Relaxed surfaces of Pd2Rh2O8K (Cmcm)

Miller indices refer to the conventional cell with roughly a = 6.1 Å, b = 10.6 Å, c = 12.3 Å. A slab's termination, or an adsorbate's site, needn't be the most stable one. Unless it was free, the lattice is the bulk crystal's, which may come from another functional.

A (001) slab (4 K, 32 O, 8 Pd and 8 Rh atoms, net moment 4 μB), relaxed in r2SCAN:
52
Lattice="6.1017 0 0 0.0064 10.5722 0 0 0 28.2918" pbc="T T F"
K 3.025 8.834 8.075
O 0.001 1.742 9.974
O 3.054 1.746 9.998
O 1.54 4.407 9.967
O 4.578 4.404 9.999
O 3.057 7.046 9.967
O 0.005 7.061 9.984
O 1.521 9.696 9.991
O 4.588 9.695 9.973
Pd 1.523 2.644 10.941
Rh 4.581 2.639 10.938
Rh 0.008 5.284 10.934
Pd 0 0.005 10.98
Rh 3.05 0.009 10.982
Pd 3.056 5.278 10.964
Rh 1.522 7.924 10.978
Pd 4.585 7.927 10.97
O 3.053 3.517 11.939
O 6.097 3.531 11.89
O 1.523 6.157 11.939
O 4.595 6.167 11.949
O 3.046 8.811 11.915
O 1.523 0.891 11.962
O 4.585 0.888 11.951
O 6.102 8.799 11.972
K 3.082 1.744 14.144
K 0.035 7.03 14.148
O 1.541 0.881 16.343
O 3.048 3.513 16.32
O 1.537 6.174 16.341
O 4.577 6.177 16.33
O 4.571 0.871 16.353
O 6.094 3.524 16.377
O 0.005 8.803 16.353
O 3.049 8.817 16.402
Pd 1.531 2.641 17.321
Rh 4.57 2.637 17.314
Pd 3.054 5.291 17.311
Rh 6.104 5.295 17.31
Pd 0.008 10.564 17.328
Rh 1.533 7.925 17.354
Pd 4.577 7.93 17.351
Rh 3.062 10.57 17.358
O 0.002 1.76 18.325
O 3.052 1.775 18.308
O 1.534 4.409 18.319
O 4.569 4.41 18.3
O 0.006 7.032 18.294
O 3.055 7.028 18.318
O 1.53 9.691 18.293
O 4.594 9.694 18.325
K 6.073 3.548 20.217

A (001) slab (2 K, 16 O, 4 Pd and 4 Rh atoms, net moment 2 μB), relaxed in r2SCAN with the first 9 atoms held:
26
Lattice="6.1049 0 0 -3.0525 5.2833 0 0 0 26.1015" pbc="T T F"
K 0 3.484 11.956
O -1.525 4.403 14.146
O 1.525 4.403 14.146
O 0 1.757 14.16
O 3.052 1.768 14.19
Pd 0 0 15.139
Pd 3.052 0 15.139
Rh -1.526 2.642 15.139
Rh 1.526 2.642 15.139
O 1.517 0.83 7.808
O 4.588 0.83 7.808
O 0 3.467 7.845
O 3.052 3.475 7.852
Rh 1.527 2.593 8.762
Rh 4.578 2.593 8.762
Pd 0 5.244 8.773
Pd 3.052 5.241 8.797
O 3.052 1.726 9.733
O 0 1.732 9.757
O -1.515 4.353 9.776
O 1.515 4.353 9.776
O 0 3.525 16.138
O 3.052 3.547 16.149
O 1.518 0.869 16.16
O 4.587 0.869 16.16
K 3.052 1.809 17.933
